Relaxed surfaces of BaSi2O5 (Pnma)

Miller indices refer to the conventional cell with roughly a = 13.5 Å, b = 7.7 Å, c = 4.6 Å. A slab's termination, or an adsorbate's site, needn't be the most stable one. Unless it was free, the lattice is the bulk crystal's, which may come from another functional.

A (100) slab (4 Ba, 20 O and 8 Si atoms), relaxed in r2SCAN:
32
Lattice="4.6331 0 0 0 7.6996 0 0 0 28.1727" pbc="T T F"
Ba 1.344 1.925 8.185
O 3.425 0.41 8.509
O 3.425 3.44 8.509
O 4.39 5.775 9.477
Si 3.957 4.237 9.762
Si 3.957 7.313 9.762
O 0.693 0.385 10.283
O 0.693 3.465 10.283
O 3.01 4.278 11.105
O 3.01 7.271 11.105
Si 1.666 0.358 11.601
Si 1.666 3.492 11.601
O 2.088 1.925 11.858
O 1.104 4.134 12.928
O 1.104 7.415 12.928
Ba 3.633 5.775 13.484
Ba 1 1.925 14.689
O 3.529 0.284 15.245
O 3.529 3.566 15.245
O 2.545 5.775 16.315
Si 2.967 4.208 16.572
Si 2.967 7.341 16.572
O 1.623 0.429 17.068
O 1.623 3.421 17.068
O 3.94 4.234 17.889
O 3.94 7.315 17.889
Si 0.676 0.387 18.411
Si 0.676 3.463 18.411
O 0.243 1.925 18.695
O 1.208 4.26 19.663
O 1.208 7.29 19.663
Ba 3.289 5.775 19.988

A (212) slab (20 Ba, 100 O and 40 Si atoms), relaxed in r2SCAN with the first 64 atoms held:
160
Lattice="14.3264 0 0 -1.4983 16.0112 0 0 0 26.2684" pbc="T T F"
O 2.291 4.781 11.185
Si 1.397 8.747 11.225
Si 8.973 4.002 11.32
O 7.916 0.112 11.42
O -0.032 8.145 11.52
Ba -1.26 14.47 11.59
O 10.537 0.923 11.693
O 8.992 8.053 11.659
O 2.338 12.061 11.675
O 11.362 12.212 11.745
Si 9.933 12.879 11.678
O 10.075 14.512 11.736
O 4.912 4.235 11.844
Ba 6.547 6.549 11.884
Si 3.855 0.189 11.989
O 8.554 2.591 12.044
O 2.776 14.62 12.117
Si 8.973 1.011 12.171
Ba 4.782 10.663 12.276
O 6.418 12.977 12.316
O 1.255 2.7 12.424
O -0.032 4.999 12.415
O 2.291 0.278 12.467
Si 1.397 4.332 12.482
O 8.992 5.151 12.486
O 2.338 9.158 12.501
Ba 12.59 2.741 12.57
O 11.362 9.066 12.64
O 4.912 1.089 12.74
Si 2.356 13.21 12.841
Si 9.933 8.464 12.935
O 9.039 12.431 12.975
Si 1.397 1.342 13.333
O 0.793 13.387 13.293
Si 7.475 12.607 13.428
O 6.418 8.717 13.528
O -0.032 0.74 13.628
Ba 13.066 7.065 13.698
O 8.992 0.648 13.768
O 2.338 4.655 13.783
Si 9.933 5.474 13.787
O 10.075 7.107 13.844
O 9.039 9.528 13.801
O 11.362 4.807 13.853
O 3.414 12.841 13.953
Ba 5.049 15.154 13.992
Si 2.356 8.795 14.097
O 2.776 7.215 14.225
O 7.055 11.197 14.152
Si 7.475 9.617 14.279
Ba 4.782 3.258 14.384
O 6.418 5.571 14.424
O -0.243 11.305 14.533
O 12.796 13.605 14.524
O 2.338 1.753 14.609
O 0.793 8.884 14.575
Si -0.101 12.938 14.59
O 7.494 13.757 14.594
O 11.362 1.661 14.749
Ba 11.092 11.347 14.678
O 3.414 9.695 14.848
Si 2.356 5.805 14.949
Si 9.933 1.059 15.044
O 9.039 5.025 15.083
O 3.111 1.565 8.065
O 1.477 3.884 8.057
O 4 8.066 8.275
Ba 5.946 9.654 8.375
O 7.819 11.637 8.363
Ba 14.004 1.583 8.515
O 8.298 1.054 8.596
O 10.736 2.369 8.635
O 10.715 5.114 8.576
O 12.612 7.073 8.573
O 10.69 11.459 8.575
Si 2.585 3.009 8.746
Si 11.157 6.642 8.786
O 4.182 14.181 8.841
Si 9.787 1.103 8.908
Si 9.212 11.444 9.121
O 2.129 12.334 9.132
Si 3.663 12.779 9.222
O 10.094 7.652 9.309
O -0.077 15.651 9.277
Si 2.565 0.706 9.407
O 3.904 3.716 9.418
Si 11.267 3.776 9.379
O 9.098 15.809 9.416
O 12.831 3.724 9.524
Ba 0.405 5.863 9.517
O 7.455 7.957 9.53
O 4.719 11.712 9.701
Si 3.865 7.734 9.805
Ba 6.67 13.803 9.769
O 1.821 2.12 9.95
O 9.152 10.021 10.037
Si 8.823 8.456 10.083
O 7.886 4.304 10.239
O 4.317 6.175 10.197
Ba 6.251 2.158 10.296
O 2.261 7.705 10.308
O 1.261 10.109 10.313
Ba 12.312 10.348 10.266
O 9.058 12.622 10.348
O 3.867 0.465 10.366
Si 1.284 11.727 10.428
O 12.889 0.513 10.594
O -0.166 12.309 10.569
Si 3.888 4.725 10.735
O 4.782 8.661 10.75
O 10.542 3.81 10.833
Si 9.98 15.881 10.87
O 0.787 5.996 15.435
Si -0.149 9.936 15.399
O 6.546 1.147 15.517
Si 7.441 5.081 15.533
O 12.767 9.293 15.674
O 9.997 13.508 15.701
Si 8.547 14.09 15.841
O 7.463 9.342 15.902
O 0.773 13.195 15.921
O 9.068 2.101 15.96
O 3.444 5.503 16.03
Ba 5.079 7.648 15.973
Ba 11.845 15.471 16.001
O 8.57 15.708 15.955
O 7.013 3.632 16.073
Si 2.51 1.353 16.185
O 0.699 15.795 16.232
O 9.509 7.686 16.318
Si 7.464 2.072 16.463
Ba 3.162 12.014 16.501
O 5.113 14.107 16.567
O 3.874 1.862 16.739
O 12.826 6.08 16.747
Ba 10.925 3.944 16.751
Si 0.064 6.028 16.889
O 7.426 6.091 16.85
Si 8.765 9.1 16.862
O 0.733 10.007 16.853
O 1.232 2.147 16.959
O 9.909 10.167 16.992
Si 6.167 13.041 17.049
O 7.702 13.485 17.137
Si 0.624 14.374 17.147
Si 1.543 8.702 17.36
O 5.648 11.64 17.431
Si 0.172 3.16 17.481
Si 8.745 6.797 17.522
O 0.596 7.434 17.634
O 13.043 2.732 17.695
O 0.617 4.688 17.689
O 3.032 8.752 17.672
O -0.854 14.368 17.691
Ba 11.653 8.222 17.754
Ba 5.379 0.154 17.89
O 2.015 14.173 17.908
O 7.328 1.738 17.993
O 9.853 5.922 18.211
O 8.219 8.241 18.204

A (021) slab (16 Ba, 80 O and 32 Si atoms), relaxed in r2SCAN with the first 52 atoms held:
128
Lattice="12.0476 0 0 0 13.5566 0 0 0 27.3973" pbc="T T F"
O 8.089 2.968 11.441
Si 3.309 4.292 11.43
O 3.28 9.747 11.514
Si 8.06 11.07 11.525
Ba 11.584 12.965 11.581
O 8.839 5.606 11.735
O 8.923 12.384 11.665
O 2.597 2.968 12.081
O 10.978 8.968 12.084
Si 2.509 11.07 12.095
Si 1.054 2.486 12.341
O 4.633 4.589 12.352
O 0.966 10.588 12.355
O 6.772 7.951 12.701
O 6.688 1.173 12.771
Ba 4.027 0.592 12.855
Si 7.551 2.486 12.911
O 0.284 3.81 12.922
Si 0.255 9.265 13.006
O 7.522 10.588 12.995
Ba 3.778 7.37 13.062
O 1.118 7.951 13.146
O 1.034 1.173 13.216
O 6.839 3.81 13.562
Si 6.752 9.265 13.575
O 3.173 11.367 13.565
O 8.875 2.189 13.832
Si 5.296 4.292 13.822
O 5.208 9.747 13.835
O 11.014 12.384 14.181
O 10.93 5.606 14.251
Ba 8.269 6.186 14.336
O 4.526 2.968 14.402
Si 11.793 4.292 14.391
O 11.764 9.747 14.475
Si 4.497 11.07 14.486
Ba 8.021 12.965 14.542
O 5.36 12.384 14.626
O 5.276 5.606 14.696
O 11.081 2.968 15.042
O 7.415 8.968 15.045
Si 10.994 11.07 15.056
Si 9.538 2.486 15.302
O 1.069 4.589 15.313
O 9.45 10.588 15.316
O 3.124 1.173 15.732
O 3.208 7.951 15.662
Ba 0.464 0.592 15.816
Si 3.988 2.486 15.872
O 8.768 3.81 15.883
Si 8.739 9.265 15.967
O 3.958 10.588 15.956
O 0.602 8.78 7.493
O 1.808 4.711 7.569
Ba 2.499 7.195 7.826
O 5.846 5.793 8.117
Si 1.588 3.324 8.167
O 2.847 2.303 8.324
O 1.122 11.452 8.288
O 5.677 3.021 8.427
O 0.132 2.813 8.544
O 6.829 9.76 8.52
O 5.959 12.471 8.469
Si 0.736 9.935 8.581
Si 6.369 4.469 8.665
Ba 3.177 12.759 8.668
Si 6.073 11.005 9.1
Si 4.28 2.528 9.238
O 2.107 9.277 9.383
O 4.448 10.584 9.353
O 7.757 4.465 9.456
O 10.209 1.213 9.712
O 11.505 9.993 9.711
Si 11.124 2.475 9.841
Ba 7.244 7.725 9.848
O 4.327 7.922 9.884
Ba 7.477 0.441 9.968
O 3.936 3.92 9.976
O 10.084 7.674 9.987
Si 3.614 9.325 9.981
O 4.567 1.238 10.071
O 10.285 3.867 10.217
Si 10.388 9.125 10.521
O 6.702 11.335 10.657
Si 8.78 4.315 10.806
O 8.947 9.905 10.786
O 0.278 2.2 10.934
O 2.319 5.517 11.34
O 2.516 12.415 11.253
Ba 11.649 6.222 11.55
Ba 0.399 7.335 15.847
O 9.532 1.142 16.145
O 9.728 8.04 16.058
O 11.769 11.356 16.463
O 3.101 3.652 16.611
Si 3.268 9.241 16.591
O 5.345 2.222 16.74
Si 1.66 4.431 16.876
O 1.763 9.689 17.181
O 7.48 12.319 17.327
Si 8.433 4.232 17.416
O 1.964 5.883 17.41
O 8.111 9.636 17.421
Ba 4.571 13.116 17.429
O 7.721 5.635 17.513
Ba 4.804 5.832 17.549
Si 0.923 11.082 17.556
O 0.543 3.563 17.686
O 1.838 12.344 17.685
O 4.29 9.092 17.941
O 7.6 2.972 18.045
O 9.941 4.28 18.015
Si 7.767 11.029 18.159
Si 5.974 2.552 18.298
Ba 8.871 0.798 18.729
Si 5.679 9.088 18.732
Si 11.312 3.622 18.816
O 6.088 1.085 18.928
O 5.218 3.797 18.877
O 11.916 10.744 18.853
O 6.37 10.536 18.97
O 10.926 2.104 19.109
O 9.201 11.254 19.073
Si 10.46 10.233 19.23
O 6.201 7.763 19.28
Ba 9.548 6.362 19.572
O 10.239 8.846 19.829
O 11.446 4.777 19.904

A (010) slab (8 Ba, 40 O and 16 Si atoms), relaxed in r2SCAN with the first 24 atoms held:
64
Lattice="4.6331 0 0 0 13.5566 0 0 0 29.6904" pbc="T T F"
O 3.031 2.968 13.259
Si 3.995 4.292 13.305
O 3.919 9.747 13.259
Si 2.955 11.07 13.305
O 1.104 1.173 13.385
O 1.213 7.951 13.385
Si 1.678 2.486 14.045
O 3.42 5.606 13.964
Si 0.639 9.265 14.045
O 3.53 12.384 13.964
O 0.715 3.81 14.091
O 1.602 10.588 14.091
O 2.107 2.189 15.6
Ba 1.32 6.186 15.6
O 0.209 8.968 15.6
Ba 0.997 12.965 15.6
O 0.715 3.81 17.108
O 1.602 10.588 17.108
Si 1.678 2.486 17.154
O 3.42 5.606 17.235
Si 0.639 9.265 17.154
O 3.53 12.384 17.235
O 1.104 1.173 17.814
O 1.213 7.951 17.814
O 1.988 1.842 7.92
O 0.328 8.621 7.92
Ba 1.294 6.317 8.3
Ba 1.022 13.095 8.3
Si 1.696 2.386 9.379
O 0.761 3.771 9.384
Si 0.62 9.165 9.379
O 1.556 10.549 9.384
O 3.529 5.57 9.474
O 3.421 12.349 9.474
O 3.044 2.935 10.189
Si 4.032 4.219 10.169
O 3.905 9.713 10.189
Si 2.918 10.997 10.169
O 1.086 1.195 10.29
O 1.23 7.974 10.29
O 4.404 4.571 11.735
O 2.545 11.35 11.735
Ba 3.571 0.623 11.801
Ba 3.378 7.401 11.801
Si 4.009 4.301 17.91
Si 2.941 11.08 17.91
O 3.009 2.999 17.973
O 3.94 9.777 17.973
Ba 3.628 0.638 19.421
Ba 3.322 7.417 19.421
O 4.523 4.529 19.458
O 2.427 11.308 19.458
O 1.141 1.488 20.778
O 1.175 8.266 20.778
Si 4.054 4.559 21.047
Si 2.895 11.337 21.047
O 3.156 3.155 21.188
O 3.793 9.933 21.188
Si 1.617 2.839 21.305
Si 0.699 9.617 21.305
O 3.372 5.88 21.441
O 3.578 12.658 21.441
O 0.769 4.049 21.867
O 1.548 10.827 21.867

A (011) slab (12 Ba, 60 O and 24 Si atoms), relaxed in r2SCAN:
96
Lattice="8.9861 0 0 0 13.5566 0 0 0 26.2334" pbc="T T F"
O 8.027 1.126 7.909
O 3.534 5.653 7.909
O 4.856 9.721 8.07
O 0.363 10.614 8.07
Si 8.933 2.312 8.213
Si 4.44 4.466 8.213
O 8.406 7.946 8.238
O 3.913 12.389 8.238
O 1.506 2.102 8.416
O 4.004 2.939 8.377
O 8.497 3.839 8.377
O 5.999 4.677 8.416
Si 8.793 9.372 8.847
Si 4.3 10.963 8.847
Ba 5.703 0.357 9.222
Ba 1.21 6.422 9.222
Ba 5.792 7.767 9.189
Ba 1.299 12.568 9.189
Si 2.781 2.452 9.428
Si 7.274 4.327 9.428
O 7.452 9.806 9.745
O 2.959 10.529 9.745
O 0.89 8.953 10.101
O 5.383 11.382 10.101
O 6.872 2.931 10.167
O 2.379 3.848 10.167
O 3.219 1.221 10.267
O 7.712 5.557 10.267
O 3.256 7.872 10.448
O 7.749 12.463 10.448
Si 2.434 9.229 10.536
Si 6.927 11.106 10.536
Si 6.842 2.473 11.774
Si 2.349 4.306 11.774
O 5.967 1.173 11.927
O 1.474 5.605 11.927
O 6.092 7.996 12.027
O 1.599 12.339 12.027
O 2.402 9.699 12.126
O 6.895 10.635 12.126
O 8.404 2.195 12.165
O 3.911 4.583 12.165
O 1.886 2.957 12.56
O 6.379 3.821 12.56
Si 6.365 9.295 12.877
Si 1.872 11.04 12.877
Ba 3.459 0.567 13.015
Ba 7.952 6.211 13.015
Ba 3.422 7.346 13.219
Ba 7.915 12.989 13.219
Si 0.517 2.517 13.356
Si 5.01 4.262 13.356
O 4.996 9.736 13.673
O 0.503 10.599 13.673
O 4.48 2.921 14.108
O 8.973 3.857 14.108
O 7.464 8.974 14.069
O 2.971 11.361 14.069
O 0.79 1.218 14.207
O 5.283 5.56 14.207
O 0.915 7.952 14.307
O 5.408 12.383 14.307
Si 0.04 9.251 14.46
Si 4.533 11.084 14.46
Si 4.448 2.451 15.698
Si 8.941 4.328 15.698
O 3.626 1.093 15.786
O 8.119 5.685 15.786
O 3.663 7.999 15.967
O 8.156 12.336 15.967
O 5.992 2.175 16.133
O 1.499 4.603 16.133
O 0.01 9.709 16.066
O 4.503 10.626 16.066
O 8.416 3.027 16.488
O 3.923 3.751 16.488
Si 4.1 9.23 16.806
Si 8.593 11.105 16.806
Ba 1.09 0.989 17.044
Ba 5.583 5.789 17.044
Ba 1.179 7.135 17.012
Ba 5.672 13.2 17.012
Si 7.075 2.594 17.387
Si 2.582 4.185 17.387
O 5.376 8.88 17.818
O 0.883 11.455 17.818
O 2.878 9.718 17.856
O 7.371 10.617 17.856
O 7.462 1.167 17.995
O 2.969 5.611 17.995
Si 6.935 9.09 18.02
Si 2.442 11.245 18.02
O 2.026 2.943 18.163
O 6.519 3.836 18.163
O 7.841 7.904 18.325
O 3.348 12.431 18.325

A (131) slab (20 Ba, 100 O and 40 Si atoms), relaxed in r2SCAN with the first 56 atoms held:
160
Lattice="14.3264 0 0 -4.4949 15.2404 0 0 0 26.7216" pbc="T T F"
O 10.537 3.382 11.362
O 2.776 8.152 11.442
Si 8.973 3.822 11.566
O 8.992 5.459 11.613
O -0.032 5.301 11.668
O 4.912 4.354 11.784
O 7.541 13.314 11.751
Si 8.434 11.946 11.861
Si 5.977 13.708 12.035
Ba 6.281 1.621 12.079
O 4.919 12.539 12.115
Si 1.397 4.865 12.177
Si 9.933 6.592 12.33
Ba 5.049 9.836 12.427
O 1.915 14.158 12.392
Si 0.858 12.989 12.472
Si -1.599 14.751 12.645
O 6.418 7.103 12.723
O 11.362 6.156 12.839
O -0.706 13.383 12.756
O 2.338 5.998 12.893
Si 2.356 7.635 12.94
O 8.554 3.304 13.065
O 0.793 8.075 13.145
O 3.836 0.69 13.283
O 1.255 3.646 13.265
Ba 12.59 3.777 13.341
O -3.028 14.52 13.275
O 12.86 0.72 13.447
Ba -2.759 11.464 13.38
O 5.995 14.55 13.439
O 8.577 11.594 13.457
O 9.039 7.165 13.576
O 1.278 11.936 13.657
Si 7.475 7.606 13.781
O 7.494 9.242 13.828
O -1.53 9.084 13.883
O 10.537 1.857 13.966
O 3.414 8.137 13.999
Si 11.431 0.489 14.076
Si 8.973 2.251 14.25
O 7.916 1.082 14.33
Ba 4.782 5.405 14.294
Si -0.101 8.649 14.392
Si 8.434 10.375 14.545
O 4.912 2.701 14.607
Ba 3.551 13.619 14.642
Si 3.855 1.532 14.687
Si 1.397 3.294 14.86
O 4.919 10.887 14.938
O 2.291 1.926 14.971
O 0.84 9.781 15.108
O 9.863 9.94 15.054
Si 0.858 11.418 15.155
O 7.055 7.088 15.28
O -0.706 11.859 15.36
O 6.051 4.401 7.24
O 3.997 6.308 7.531
Si 4.778 4.933 7.885
O 1.369 5.895 8.042
Ba 8.165 2.322 8.216
Si 2.577 6.811 8.191
O 9.358 12.973 8.19
O 1.343 13.948 8.194
O 4.498 15.061 8.462
Si 7.894 12.864 8.621
Si 5.284 0.032 8.729
O 3.72 0.418 8.713
O 7.038 14.198 8.816
O 2.691 8.21 8.872
O -0.534 11.425 8.896
O 7.139 11.478 8.864
O 11.845 3.888 9.025
O 8.909 6.996 9.016
Ba -3.025 11.175 9.013
Ba 0.018 3.854 9.194
O 4.165 4.401 9.222
O 11.314 8.536 9.184
Si 5.802 15.21 9.326
O 6.201 1.129 9.381
O 10.723 1.535 9.373
O 1.393 1.581 9.547
O 8.973 9.609 9.45
Si 9.828 8.135 9.601
O 6.342 8.963 9.83
Si 7.453 10.067 9.788
Ba 3.175 12.948 9.836
Si 2.825 1.075 9.94
Si 11.527 2.808 10.129
Ba 6.865 6.437 10.227
Si 2.414 9.205 10.229
O 3.395 10.426 10.248
O 0.834 9.553 10.285
Si -0.115 10.969 10.336
O 7.926 3.314 10.492
O 3.805 2.21 10.633
Si 3.841 3.828 10.77
O 12.858 2.279 10.863
O 2.293 4.315 10.92
O 5.546 14.759 10.871
O 0.874 12.11 11.088
O -1.758 15.113 11.054
Ba 14.096 0.031 11.209
Ba -1.427 7.884 11.248
O 9.839 12.229 11.201
O 9.989 7.846 11.277
O -1.384 10.595 11.261
O 7.505 10.751 11.289
O 2.326 4.49 15.433
O -0.157 7.394 15.445
O -0.007 3.011 15.52
O 11.216 4.645 15.461
Ba 11.258 7.356 15.473
Ba -4.264 15.21 15.513
O 8.957 3.131 15.633
O 11.59 0.127 15.668
O 7.539 10.926 15.801
O 4.285 0.481 15.851
O -3.026 12.962 15.859
Si 5.991 11.412 15.951
O 6.026 13.03 16.089
O 1.905 11.926 16.23
Si 9.946 4.271 16.385
O 8.998 5.687 16.437
O 6.437 4.815 16.474
Si 7.418 6.035 16.493
Ba 2.966 8.803 16.495
Si -1.696 12.433 16.593
Si 7.006 14.165 16.782
Ba 6.656 2.293 16.885
Si 2.378 5.173 16.933
O 3.489 6.278 16.892
Si 0.004 7.105 17.12
O 8.439 13.659 17.175
O 0.858 5.631 17.272
O -0.892 13.705 17.349
O 3.631 14.111 17.341
Si 4.03 0.031 17.396
O -1.483 6.704 17.538
O 5.667 10.839 17.5
Ba 9.813 11.386 17.528
Ba 12.857 4.066 17.708
O 0.923 8.244 17.706
O -2.013 11.352 17.697
O 10.366 3.815 17.826
O 7.141 7.03 17.85
O 2.793 1.042 17.905
O 2.693 3.762 17.858
O 6.112 14.823 18.008
Si 4.548 15.208 17.993
Si 1.938 2.376 18.1
O 5.334 0.179 18.26
O 8.488 1.292 18.528
O 0.474 2.268 18.532
Si 7.254 8.429 18.531
Ba 1.667 12.918 18.505
O 8.462 9.346 18.68
Si 5.053 10.307 18.837
O 5.834 8.932 19.19
O 3.78 10.839 19.481

A (001) slab (12 Ba, 60 O and 24 Si atoms), relaxed in r2SCAN with the first 40 atoms held:
96
Lattice="7.6996 0 0 0 13.5566 0 0 0 29.7753" pbc="T T F"
O 5.775 2.189 12.104
Si 4.22 2.486 12.533
Si 7.329 2.486 12.533
O 4.266 10.588 12.609
O 7.284 10.588 12.609
Ba 5.775 6.186 12.891
O 0.289 7.951 12.998
O 3.56 7.951 12.998
O 0.289 1.173 13.108
O 3.56 1.173 13.108
Ba 5.775 12.965 13.214
O 4.266 3.81 13.497
O 7.284 3.81 13.497
Si 4.22 9.265 13.573
Si 7.329 9.265 13.573
O 5.775 8.968 14.002
O 1.925 4.589 14.42
Si 0.37 4.292 14.85
Si 3.48 4.292 14.85
O 0.416 9.747 14.926
O 3.434 9.747 14.926
Ba 1.925 0.592 15.208
O 4.139 12.384 15.315
O 7.41 12.384 15.315
O 4.139 5.606 15.424
O 7.41 5.606 15.424
Ba 1.925 7.37 15.531
O 0.416 2.968 15.813
O 3.434 2.968 15.813
Si 0.37 11.07 15.889
Si 3.48 11.07 15.889
O 1.925 11.367 16.318
O 5.775 2.189 16.737
Si 4.22 2.486 17.166
Si 7.329 2.486 17.166
O 4.266 10.588 17.242
O 7.284 10.588 17.242
Ba 5.775 6.186 17.524
O 0.289 7.951 17.631
O 3.56 7.951 17.631
O 5.791 1.614 7.339
Ba 5.711 5.967 8.57
O 3.833 7.783 8.629
O 5.722 9.863 8.648
Si 5.521 2.392 8.682
O 7.653 7.797 8.672
Ba 5.761 12.872 8.656
O 4.292 3.575 8.754
O 6.871 3.429 8.99
Si 4.537 8.931 9.416
Si 6.93 8.961 9.422
O 1.796 4.154 9.473
O 5.125 1.329 9.807
Si 3.358 4.066 10.016
Si 0.257 4.012 10.062
O 3.43 9.807 10.217
O 0.31 9.907 10.178
O 5.738 8.338 10.454
O 3.902 5.457 10.574
O 7.445 5.401 10.657
Ba 1.871 7.224 10.711
O 4.076 12.375 10.691
O 7.486 12.491 10.736
Ba 2.064 0.585 10.942
O 0.452 2.838 11.182
O 3.345 2.945 11.221
Si 3.461 11.047 11.269
Si 0.355 11.116 11.269
O 1.914 11.312 11.719
O 0.328 1.165 17.675
O 3.524 1.167 17.681
Ba 5.774 12.958 18.136
O 4.196 3.727 18.247
Si 4.256 9.256 18.176
Si 7.294 9.255 18.176
O 7.352 3.724 18.25
O 5.775 8.816 18.467
O 1.924 11.558 18.96
Ba 1.918 0.649 19.634
Si 0.374 4.239 19.648
Si 3.476 4.234 19.648
O 0.219 5.781 19.748
O 0.146 9.711 19.657
O 3.706 9.715 19.656
O 1.924 3.63 19.752
O 3.636 5.776 19.759
O 5.794 1.313 19.86
Ba 1.928 7.597 19.904
Si 0.735 11.186 20.08
Si 3.114 11.189 20.079
O 4.069 12.414 20.19
O 7.478 12.409 20.191
Si 5.779 2.7 20.467
O 4.397 3.437 20.804
O 7.148 3.457 20.81
O 1.925 10.863 21.225

A (130) slab (20 Ba, 100 O and 40 Si atoms), relaxed in r2SCAN with the first 58 atoms held:
160
Lattice="4.6331 0 0 0 41.3923 0 0 0 28.2765" pbc="T T F"
O 2.107 15.829 11.84
O 3.031 2.839 11.916
O 3.42 5.562 12.119
Si 0.639 23.07 12.051
Ba 3.313 34.956 12.137
O 1.104 1.098 12.375
Ba 0.997 13.096 12.357
Si 2.955 24.982 12.443
O 0.715 3.821 12.577
O 3.919 23.69 12.734
O 4.424 32.223 12.654
Si 1.678 2.512 12.779
O 3.42 19.49 12.811
O 1.213 21.902 12.943
O 0.715 17.702 13.021
Si 2.955 38.88 12.976
O 0.209 9.169 13.101
O 3.919 37.571 13.177
Si 1.678 16.41 13.312
Ba 3.636 28.296 13.398
O 3.53 40.294 13.38
Ba 1.32 6.436 13.618
O 1.213 35.831 13.636
Si 3.995 18.322 13.704
O 1.602 38.553 13.838
O 2.526 25.563 13.915
O 3.031 17.03 13.995
Si 0.639 37.244 14.039
O 3.53 12.83 14.072
O 1.104 15.242 14.204
Si 3.995 32.22 14.237
O 1.602 11.042 14.282
O 2.107 2.509 14.361
O 3.031 30.911 14.438
Si 0.639 9.75 14.573
O 3.42 33.634 14.641
Ba 3.313 21.636 14.659
O 1.104 29.171 14.897
Ba 0.997 41.169 14.879
Si 2.955 11.662 14.964
O 0.715 31.893 15.099
O 4.424 18.903 15.176
O 3.42 6.17 15.333
O 3.919 10.37 15.256
Si 1.678 30.584 15.3
O 0.715 4.382 15.542
O 1.213 8.582 15.465
Si 2.955 25.56 15.498
O 0.209 37.242 15.622
O 3.919 24.251 15.699
Si 1.678 3.09 15.834
Ba 3.636 14.976 15.919
O 3.53 26.974 15.902
Ba 1.32 34.509 16.14
Si 3.995 5.002 16.225
O 1.213 22.511 16.158
O 2.526 12.243 16.437
O 1.602 25.233 16.36
O 4.498 3.625 7.755
O 4.013 22.746 8.095
O 0.272 35.38 8.225
Si 3.137 24.034 8.407
O 3.58 25.494 8.427
O 0.602 6.177 8.623
Si 0.712 4.625 8.718
Ba 3.794 13.249 8.679
O 1.637 23.671 8.738
O 2.553 11.127 8.843
O 1.343 20.938 8.819
Si 3.41 3.08 8.867
O 2.246 4.224 8.902
Ba 1.33 33.208 8.909
Si 0.691 22.325 9.017
O 3.057 1.624 9.126
O 1.601 37.539 9.245
O 3.57 39.442 9.178
Si 4.141 17.397 9.394
O 2.044 28.927 9.356
O 3.355 15.957 9.49
Si 0.608 36.276 9.512
Ba 3.05 7.035 9.72
O 1.047 17.044 9.737
O 1.359 14.314 9.766
Ba 1.059 26.714 9.884
Si 2.916 38.209 9.905
O 3.588 18.693 10.007
O 4.434 3.975 10.096
Si 1.889 15.734 10.226
O 3.54 32.722 10.225
O 3.907 36.937 10.227
Si 2.836 10.892 10.392
O 0.821 31.002 10.537
O 0.161 22.52 10.571
O 1.183 35.188 10.584
O 3.771 9.553 10.673
Si 1.755 29.638 10.743
Ba 3.878 41.272 10.825
O 3.491 12.243 11.005
O 1.065 7.829 11.093
Ba 1.366 19.83 11.115
Si 4.069 31.565 11.192
O 1.471 10.56 11.264
O 2.486 38.832 11.408
Si 0.521 9.249 11.5
O 3.537 26.117 11.529
O 3.109 30.285 11.46
O 1.623 24.327 11.747
Si 3.987 4.123 11.758
O 1.151 28.577 11.802
O 3.011 3.745 16.529
Si 0.646 23.95 16.519
O 3.482 40.888 16.474
O 1.096 1.956 16.748
Si 4.113 18.823 16.776
O 1.524 39.179 16.817
O 2.147 30.632 16.868
O 3.162 17.513 17.013
Si 0.564 37.9 17.084
Ba 3.267 8.242 17.161
O 3.568 20.244 17.183
O 1.142 15.83 17.271
Ba 0.755 28.192 17.452
Si 2.878 39.827 17.533
O 0.862 18.519 17.603
O 4.472 5.552 17.705
O 3.45 34.277 17.692
O 3.812 38.462 17.739
Si 1.797 17.18 17.885
O 0.727 32.528 18.05
Si 2.744 12.338 18.051
O 1.092 36.742 18.051
O 0.199 24.097 18.18
O 1.045 9.379 18.269
Ba 3.574 1.359 18.392
Si 1.717 31.256 18.371
O 3.586 11.029 18.539
O 3.274 13.758 18.51
Ba 1.583 21.037 18.556
O 1.278 12.115 18.786
Si 4.025 33.189 18.764
Si 0.492 10.676 18.883
O 2.589 40.538 18.92
O 3.032 31.925 19.031
O 1.063 30.023 19.099
O 1.576 26.449 19.15
Si 3.942 5.747 19.259
O 2.08 16.946 19.433
O 2.387 23.848 19.375
Si 1.223 24.992 19.409
Ba 3.303 36.257 19.368
O 2.996 4.401 19.538
O 3.29 7.134 19.458
Ba 0.839 14.823 19.597
Si 3.921 23.447 19.558
O 4.031 21.895 19.654
O 1.052 2.578 19.85
Si 1.495 4.038 19.87
O 4.361 34.084 20.051
O 0.62 5.326 20.182
O 0.135 24.448 20.521
